Relaxed structures from a DFT study of CF adsorbed on hydroxylated α-Al2O3(0001), with 15.3 bridging OH per nm²

They can include metastable forms and reference structures, such as a clean host or a free molecule. Learned potentials proposed many of the starting structures, and made any amorphous part.

The free adsorbate (CF, net moment 1 μB), relaxed in r2SCAN+rVV10:
2
CF
C -0.441 0.127 0.443
F 0.441 -0.127 -0.443

A slab (Al49CFH21O84, net moment 1 μB), relaxed in r2SCAN+rVV10 with the first 35 atoms held:
156
Lattice="12.5758 0 0 -6.2879 10.891 0 0 0 24" pbc="T T F"
Al 0.001 0 5
Al 8.085 1.556 5
Al 3.594 3.112 5
Al -0.897 4.668 5
Al 7.187 6.224 5
Al 2.696 7.78 5
Al -1.796 9.335 5
O 11.002 0.59 5.137
O 1.299 1.069 5.137
O 3.871 1.453 5.137
O 6.511 2.146 5.137
O 9.383 2.625 5.137
O -0.621 3.009 5.137
O 2.019 3.702 5.137
O 4.892 4.181 5.137
O 7.464 4.565 5.137
O -2.472 5.258 5.137
O 0.401 5.737 5.137
O 2.972 6.121 5.137
O 5.612 6.814 5.137
O -4.091 7.293 5.137
O -1.519 7.677 5.137
O 1.121 8.369 5.137
O 3.994 8.848 5.137
O 6.565 9.233 5.137
O -3.37 9.925 5.137
O -0.498 10.404 5.137
O 2.074 10.789 5.137
Al 5.391 1.038 6.002
Al 0.899 2.594 6.002
Al 8.984 4.149 6.002
Al 4.492 5.705 6.002
Al 0.001 7.261 6.002
Al -4.49 8.817 6.002
Al 3.594 10.373 6.002
Al 2.698 0.519 6.28
Al 10.778 2.076 6.279
Al 6.288 3.631 6.281
Al 1.798 5.188 6.282
Al -2.693 6.743 6.281
Al 5.39 8.297 6.281
Al 0.899 9.854 6.282
O 4.275 0.065 7.282
O 6.788 0.558 7.276
O 9.6 0.933 7.283
O -0.214 1.62 7.278
O 2.297 2.113 7.281
O 5.105 2.488 7.279
O 7.865 3.178 7.275
O 10.383 3.671 7.276
O 0.614 4.043 7.28
O 3.377 4.732 7.281
O 5.889 5.228 7.277
O 8.698 5.602 7.278
O -1.113 6.288 7.28
O 1.4 6.781 7.28
O 4.208 7.157 7.28
O 6.971 7.846 7.28
O -3.091 8.339 7.278
O -0.282 8.711 7.279
O 2.481 9.4 7.281
O 4.992 9.897 7.28
O -4.772 10.27 7.28
Al 0.004 0 8.134
Al 8.077 1.555 8.153
Al 3.597 3.111 8.154
Al -0.898 4.669 8.154
Al 7.183 6.224 8.154
Al 2.697 7.778 8.155
Al -1.791 9.333 8.155
Al 5.387 1.036 8.617
Al 0.904 2.596 8.606
Al 8.972 4.162 8.603
Al 4.489 5.704 8.614
Al 0 7.258 8.616
Al -4.485 8.811 8.611
Al 3.591 10.374 8.616
O 9.175 2.525 9.438
O 8.361 0.12 9.462
O 11.207 0.493 9.476
O 1.107 0.969 9.486
O 3.866 1.675 9.468
O 6.693 2.027 9.471
O -0.62 3.213 9.462
O 2.206 3.589 9.466
O 4.708 4.073 9.466
O 7.458 4.79 9.459
O -2.284 5.141 9.461
O 0.214 5.622 9.468
O 2.973 6.345 9.467
O 5.795 6.7 9.469
O 8.3 7.184 9.465
O -1.519 7.898 9.464
O 1.307 8.255 9.469
O 3.813 8.747 9.471
O 6.561 9.448 9.453
O -3.186 9.813 9.469
O -0.682 10.297 9.468
Al 10.725 2.101 10.322
Al 2.71 0.513 10.403
Al 6.295 3.624 10.391
Al 1.801 5.183 10.396
Al -2.689 6.737 10.392
Al 5.389 8.286 10.398
Al 0.903 9.852 10.394
Al 8.072 1.568 10.741
Al 3.578 3.132 10.725
Al -0.921 4.678 10.736
Al 7.168 6.24 10.726
Al 2.672 7.797 10.729
Al -1.814 9.352 10.728
Al 6.292 10.859 10.683
O 9.647 1.111 11.525
O 6.951 0.44 11.62
O 2.429 2.007 11.6
H 0.468 2.194 11.604
O 5.115 2.65 11.568
O 7.666 3.097 11.619
O -2.038 3.53 11.572
O 0.629 4.191 11.557
O 3.173 4.651 11.628
O 6.039 5.109 11.607
O 8.711 5.762 11.562
O -1.321 6.202 11.627
O 1.543 6.663 11.606
O 4.215 7.332 11.575
O 6.762 7.764 11.624
O -2.944 8.22 11.603
O -0.273 8.877 11.569
O 2.275 9.321 11.627
O 5.152 9.802 11.608
H 3.025 9.939 11.648
O -4.762 10.431 11.565
O -2.215 10.877 11.627
H 4.823 0.604 11.658
O -0.303 1.57 11.684
H 8.425 3.703 11.652
H 3.928 5.263 11.657
H -0.568 6.815 11.657
H 7.516 8.376 11.659
H 9.976 1.242 12.435
H 6.415 4.832 12.445
H 7.333 0.165 12.457
H 2.737 1.752 12.473
H 5.287 2.882 12.48
H -1.762 3.225 12.456
H 0.769 4.364 12.488
H 8.894 5.974 12.476
H 1.901 6.383 12.452
H 4.383 7.573 12.486
H -2.583 7.95 12.451
H -0.105 9.121 12.479
H 5.505 9.555 12.466
H -4.67 10.684 12.485
C -0.776 1.641 13.164
F 0.22 0.922 13.805

A slab (Al49CFH21O84, net moment 1 μB), relaxed in r2SCAN+rVV10 with the first 35 atoms held:
156
Lattice="12.5758 0 0 -6.2879 10.891 0 0 0 24" pbc="T T F"
Al 0.001 0 5
Al 8.085 1.556 5
Al 3.594 3.112 5
Al -0.897 4.668 5
Al 7.187 6.224 5
Al 2.696 7.78 5
Al -1.796 9.335 5
O 11.002 0.59 5.137
O 1.299 1.069 5.137
O 3.871 1.453 5.137
O 6.511 2.146 5.137
O 9.383 2.625 5.137
O -0.621 3.009 5.137
O 2.019 3.702 5.137
O 4.892 4.181 5.137
O 7.464 4.565 5.137
O -2.472 5.258 5.137
O 0.401 5.737 5.137
O 2.972 6.121 5.137
O 5.612 6.814 5.137
O -4.091 7.293 5.137
O -1.519 7.677 5.137
O 1.121 8.369 5.137
O 3.994 8.848 5.137
O 6.565 9.233 5.137
O -3.37 9.925 5.137
O -0.498 10.404 5.137
O 2.074 10.789 5.137
Al 5.391 1.038 6.002
Al 0.899 2.594 6.002
Al 8.984 4.149 6.002
Al 4.492 5.705 6.002
Al 0.001 7.261 6.002
Al -4.49 8.817 6.002
Al 3.594 10.373 6.002
Al 2.696 0.519 6.28
Al 10.779 2.073 6.281
Al 6.289 3.631 6.282
Al 1.8 5.187 6.28
Al -2.696 6.744 6.279
Al 5.39 8.299 6.281
Al 0.899 9.855 6.282
O 4.276 0.065 7.28
O 6.789 0.558 7.28
O 9.598 0.934 7.279
O -0.215 1.623 7.28
O 2.298 2.116 7.278
O 5.108 2.488 7.279
O 7.871 3.177 7.282
O 10.382 3.673 7.28
O 0.617 4.047 7.28
O 3.377 4.732 7.281
O 5.889 5.226 7.276
O 8.702 5.601 7.283
O -1.112 6.288 7.278
O 1.398 6.78 7.282
O 4.207 7.155 7.279
O 6.966 7.846 7.274
O -3.091 8.338 7.276
O -0.284 8.71 7.28
O 2.479 9.4 7.281
O 4.991 9.895 7.277
O -4.776 10.269 7.278
Al -0.894 4.668 8.134
Al 12.573 0 8.153
Al 8.086 1.554 8.155
Al 3.599 3.109 8.154
Al 7.179 6.223 8.152
Al 2.699 7.778 8.154
Al -1.796 9.336 8.154
Al 5.39 1.034 8.616
Al 0.904 2.588 8.611
Al 8.98 4.151 8.616
Al 4.488 5.704 8.616
Al 0.005 7.263 8.606
Al -4.502 8.83 8.603
Al 3.591 10.371 8.614
O 8.277 7.193 9.438
O 8.362 0.121 9.467
O 11.185 0.477 9.469
O 1.114 0.961 9.465
O 3.871 1.674 9.463
O 6.697 2.032 9.468
O 9.202 2.523 9.471
O -0.625 3.224 9.454
O 2.204 3.589 9.469
O 4.708 4.074 9.467
O 7.462 4.788 9.461
O -2.267 5.161 9.476
O 0.209 5.636 9.485
O 2.968 6.342 9.467
O 5.795 6.695 9.471
O -1.519 7.88 9.462
O 1.307 8.257 9.466
O 3.809 8.74 9.466
O 6.56 9.457 9.459
O -3.183 9.808 9.461
O -0.684 10.289 9.468
Al -2.749 6.768 10.322
Al 2.701 0.513 10.392
Al 10.778 2.062 10.398
Al 6.292 3.629 10.393
Al 1.812 5.18 10.403
Al 5.396 8.292 10.391
Al 0.903 9.851 10.395
Al 12.558 0.016 10.726
Al 8.061 1.574 10.729
Al 3.576 3.128 10.728
Al -0.893 4.635 10.683
Al 7.174 6.236 10.741
Al 2.679 7.799 10.725
Al -1.819 9.345 10.736
O 8.748 5.778 11.524
O 6.933 0.439 11.606
O 9.605 1.108 11.575
O -0.424 1.54 11.623
O 2.446 1.997 11.604
O 5.117 2.654 11.569
O 7.665 3.097 11.626
O -2.034 3.579 11.608
H 8.415 3.716 11.647
O 0.628 4.207 11.564
O 3.176 4.653 11.627
O 6.053 5.107 11.62
O 1.532 6.675 11.601
H -0.433 6.863 11.605
O 4.216 7.318 11.568
O 6.767 7.764 11.619
O -2.936 8.197 11.572
O -0.269 8.857 11.556
O 2.275 9.318 11.628
O 5.141 9.777 11.607
O -4.763 10.43 11.562
O -2.219 10.869 11.627
H 4.823 0.591 11.657
H 0.331 2.152 11.659
H 3.926 5.271 11.658
O -1.202 6.237 11.685
H 7.527 8.37 11.652
H 3.029 9.93 11.657
H 2.808 1.725 12.45
H 9.077 5.911 12.435
H 5.517 9.499 12.445
H 7.29 0.158 12.451
H 9.773 1.349 12.486
H 5.284 2.899 12.478
H -1.683 3.334 12.468
H 0.719 4.46 12.484
H 6.436 4.833 12.456
H 1.843 6.418 12.472
H 4.388 7.55 12.48
H -2.662 7.893 12.457
H -0.129 9.029 12.488
H -4.581 10.643 12.476
C -1.676 6.307 13.164
F -0.694 5.565 13.803

A slab (Al49CFH21O84, net moment 1 μB), relaxed in r2SCAN+rVV10 with the first 35 atoms held:
156
Lattice="12.5758 0 0 -6.2879 10.891 0 0 0 24" pbc="T T F"
Al 0.001 0 5
Al 8.085 1.556 5
Al 3.594 3.112 5
Al -0.897 4.668 5
Al 7.187 6.224 5
Al 2.696 7.78 5
Al -1.796 9.335 5
O 11.002 0.59 5.137
O 1.299 1.069 5.137
O 3.871 1.453 5.137
O 6.511 2.146 5.137
O 9.383 2.625 5.137
O -0.621 3.009 5.137
O 2.019 3.702 5.137
O 4.892 4.181 5.137
O 7.464 4.565 5.137
O -2.472 5.258 5.137
O 0.401 5.737 5.137
O 2.972 6.121 5.137
O 5.612 6.814 5.137
O -4.091 7.293 5.137
O -1.519 7.677 5.137
O 1.121 8.369 5.137
O 3.994 8.848 5.137
O 6.565 9.233 5.137
O -3.37 9.925 5.137
O -0.498 10.404 5.137
O 2.074 10.789 5.137
Al 5.391 1.038 6.002
Al 0.899 2.594 6.002
Al 8.984 4.149 6.002
Al 4.492 5.705 6.002
Al 0.001 7.261 6.002
Al -4.49 8.817 6.002
Al 3.594 10.373 6.002
Al 2.697 0.52 6.28
Al 10.779 2.076 6.279
Al 6.288 3.631 6.28
Al 1.797 5.187 6.283
Al -2.693 6.742 6.28
Al 5.39 8.297 6.282
Al 0.9 9.854 6.282
O 4.275 0.065 7.28
O 6.789 0.557 7.275
O 9.603 0.931 7.282
O -0.214 1.622 7.278
O 2.296 2.114 7.281
O 5.107 2.488 7.278
O 7.866 3.176 7.275
O 10.383 3.672 7.276
O 0.614 4.046 7.279
O 3.378 4.733 7.28
O 5.889 5.227 7.275
O 8.697 5.602 7.278
O -1.115 6.291 7.283
O 1.398 6.782 7.28
O 4.208 7.157 7.279
O 6.971 7.845 7.28
O -3.092 8.339 7.281
O -0.284 8.711 7.28
O 2.482 9.399 7.281
O 4.995 9.896 7.282
O -4.774 10.269 7.282
Al 0.004 0.005 8.144
Al 7.181 6.222 8.149
Al -1.794 9.337 8.149
Al 8.082 1.551 8.15
Al 3.597 3.111 8.156
Al -0.897 4.669 8.158
Al 2.697 7.777 8.155
Al 5.389 1.039 8.612
Al 0.904 2.6 8.608
Al 8.975 4.155 8.602
Al 4.485 5.701 8.613
Al -0.002 7.26 8.617
Al -4.487 8.815 8.608
Al 3.599 10.371 8.618
O 9.184 2.519 9.438
O 8.367 0.116 9.461
O 11.214 0.485 9.478
O 1.104 0.968 9.482
O 3.87 1.683 9.459
O 6.699 2.021 9.468
O -0.619 3.22 9.459
O 2.207 3.599 9.461
O 4.711 4.072 9.467
O 7.456 4.78 9.457
O -2.289 5.144 9.46
O 0.207 5.628 9.473
O 2.97 6.346 9.466
O 5.793 6.692 9.468
O 8.293 7.185 9.47
O -1.528 7.904 9.472
O 1.306 8.257 9.468
O 3.815 8.743 9.472
O 6.566 9.435 9.464
O -3.188 9.818 9.472
O -0.675 10.296 9.459
Al 10.743 2.096 10.325
Al 2.712 0.545 10.402
Al 6.295 3.605 10.391
Al 1.795 5.187 10.398
Al -2.7 6.74 10.377
Al 5.392 8.279 10.403
Al 0.908 9.851 10.392
Al 8.084 1.561 10.736
Al 3.58 3.145 10.733
Al -0.931 4.687 10.746
Al 7.152 6.2 10.717
Al 2.675 7.797 10.729
Al -1.802 9.372 10.713
Al -6.259 10.845 10.704
O 9.656 1.105 11.53
O 4.087 0.001 11.605
O 6.958 0.436 11.616
O 2.413 2.039 11.564
H 0.508 2.155 11.592
O 5.116 2.638 11.563
O 7.674 3.086 11.617
O 10.533 3.531 11.572
H 8.443 3.681 11.645
O 0.619 4.217 11.561
O 3.171 4.662 11.628
O 6.034 5.08 11.607
O 8.711 5.777 11.55
O -1.346 6.23 11.623
O 1.539 6.673 11.603
O 4.217 7.325 11.576
O 6.748 7.71 11.642
O -2.994 8.282 11.62
O -0.282 8.878 11.572
O 2.279 9.32 11.626
O 5.169 9.785 11.603
H 3.025 9.944 11.645
O -4.737 10.554 11.623
H 4.827 0.628 11.653
O -0.296 1.572 11.666
H 3.919 5.283 11.659
H -0.585 6.835 11.654
H 7.579 8.198 11.662
H -4.306 9.757 11.94
H 9.948 1.256 12.445
H -1.751 3.17 12.443
H 6.404 4.807 12.449
H 7.337 0.164 12.455
H 2.561 1.724 12.459
H 5.281 2.852 12.48
H 0.794 4.333 12.494
H 8.918 5.902 12.475
H 1.88 6.391 12.454
H 4.382 7.57 12.486
H -2.619 7.983 12.454
H -0.12 9.142 12.477
H 5.467 9.607 12.498
C -0.779 1.659 13.166
F 0.409 1.867 13.814

A slab (Al49CFH21O84, net moment 1 μB), relaxed in r2SCAN+rVV10 with the first 35 atoms held:
156
Lattice="12.5758 0 0 -6.2879 10.891 0 0 0 24" pbc="T T F"
Al 0.001 0 5
Al 8.085 1.556 5
Al 3.594 3.112 5
Al -0.897 4.668 5
Al 7.187 6.224 5
Al 2.696 7.78 5
Al -1.796 9.335 5
O 11.002 0.59 5.137
O 1.299 1.069 5.137
O 3.871 1.453 5.137
O 6.511 2.146 5.137
O 9.383 2.625 5.137
O -0.621 3.009 5.137
O 2.019 3.702 5.137
O 4.892 4.181 5.137
O 7.464 4.565 5.137
O -2.472 5.258 5.137
O 0.401 5.737 5.137
O 2.972 6.121 5.137
O 5.612 6.814 5.137
O -4.091 7.293 5.137
O -1.519 7.677 5.137
O 1.121 8.369 5.137
O 3.994 8.848 5.137
O 6.565 9.233 5.137
O -3.37 9.925 5.137
O -0.498 10.404 5.137
O 2.074 10.789 5.137
Al 5.391 1.038 6.002
Al 0.899 2.594 6.002
Al 8.984 4.149 6.002
Al 4.492 5.705 6.002
Al 0.001 7.261 6.002
Al -4.49 8.817 6.002
Al 3.594 10.373 6.002
Al 2.695 0.518 6.281
Al 10.779 2.075 6.283
Al 6.292 3.63 6.28
Al 1.796 5.188 6.279
Al -2.695 6.743 6.28
Al 5.391 8.299 6.281
Al 0.899 9.854 6.281
O 4.276 0.067 7.283
O 6.79 0.558 7.281
O 9.598 0.931 7.281
O -0.216 1.623 7.283
O 2.297 2.115 7.279
O 5.11 2.488 7.28
O 7.869 3.175 7.283
O 10.382 3.67 7.279
O 0.617 4.045 7.282
O 3.381 4.727 7.276
O 5.893 5.225 7.279
O 8.7 5.6 7.278
O -1.118 6.29 7.275
O 1.401 6.785 7.273
O 4.21 7.154 7.276
O 6.968 7.845 7.281
O -3.096 8.34 7.277
O -0.287 8.714 7.279
O 2.478 9.4 7.282
O 4.99 9.893 7.282
O -4.778 10.27 7.28
Al 3.597 3.106 8.139
Al 12.574 0 8.157
Al 8.091 1.553 8.156
Al -0.902 4.668 8.154
Al 7.193 6.224 8.152
Al 2.699 7.78 8.151
Al -1.802 9.335 8.153
Al 5.394 1.032 8.615
Al 0.892 2.594 8.615
Al 8.983 4.148 8.617
Al 4.508 5.698 8.596
Al -0.015 7.27 8.601
Al -4.5 8.822 8.614
Al 3.592 10.366 8.622
O 0.205 5.646 9.442
O 2.978 6.32 9.437
O 8.363 0.113 9.472
O 11.185 0.481 9.474
O 1.113 0.967 9.47
O 3.868 1.675 9.463
O 6.699 2.028 9.473
O 9.202 2.52 9.473
O -0.613 3.242 9.473
O 2.212 3.594 9.473
O 4.71 4.072 9.47
O 7.461 4.788 9.463
O -2.288 5.147 9.468
O 5.793 6.698 9.467
O 8.291 7.189 9.463
O -1.532 7.906 9.457
O 1.295 8.246 9.466
O 3.793 8.727 9.472
O 6.556 9.456 9.469
O -3.191 9.819 9.467
O -0.682 10.296 9.474
Al 1.78 5.195 10.332
Al 2.69 0.518 10.394
Al 10.79 2.088 10.405
Al 6.304 3.625 10.393
Al -2.705 6.745 10.384
Al 5.374 8.291 10.392
Al 0.906 9.84 10.393
Al 12.543 0.016 10.73
Al 8.073 1.566 10.732
Al 3.591 3.118 10.698
Al -0.906 4.715 10.738
Al 7.16 6.245 10.725
Al 2.631 7.725 10.738
Al -1.822 9.355 10.724
O 6.947 0.426 11.615
O 9.614 1.11 11.576
O -0.414 1.544 11.632
O 2.447 2.038 11.613
O 5.115 2.655 11.568
O 7.663 3.091 11.63
O -2.014 3.571 11.623
O 0.659 4.396 11.573
O 3.228 4.703 11.619
O 6.033 5.109 11.604
H 3.973 5.342 11.577
O 8.699 5.767 11.563
O -1.346 6.239 11.615
O 4.198 7.288 11.566
O 6.748 7.763 11.626
O -2.967 8.237 11.597
O -0.278 8.847 11.569
O 2.248 9.26 11.639
O 5.121 9.771 11.609
O -4.774 10.451 11.573
O -2.223 10.88 11.626
H 4.818 0.603 11.652
H 0.356 2.135 11.67
H 8.414 3.708 11.661
H -0.629 6.891 11.662
H 7.502 8.377 11.651
H 3.036 9.831 11.683
H -2.614 7.959 12.445
H 7.327 0.151 12.453
H 9.781 1.352 12.487
H 2.803 1.754 12.459
H 5.304 2.854 12.485
H -1.634 3.312 12.467
H 6.395 4.845 12.454
H 8.889 5.985 12.474
H 4.323 7.498 12.492
H -0.104 9.092 12.479
H 5.488 9.487 12.45
H -4.608 10.675 12.488
H 0.787 4.495 12.552
H 2.99 4.569 12.925
O 2.832 4.445 14.013
C 1.588 4.434 14.213
F 1.372 4.307 15.538
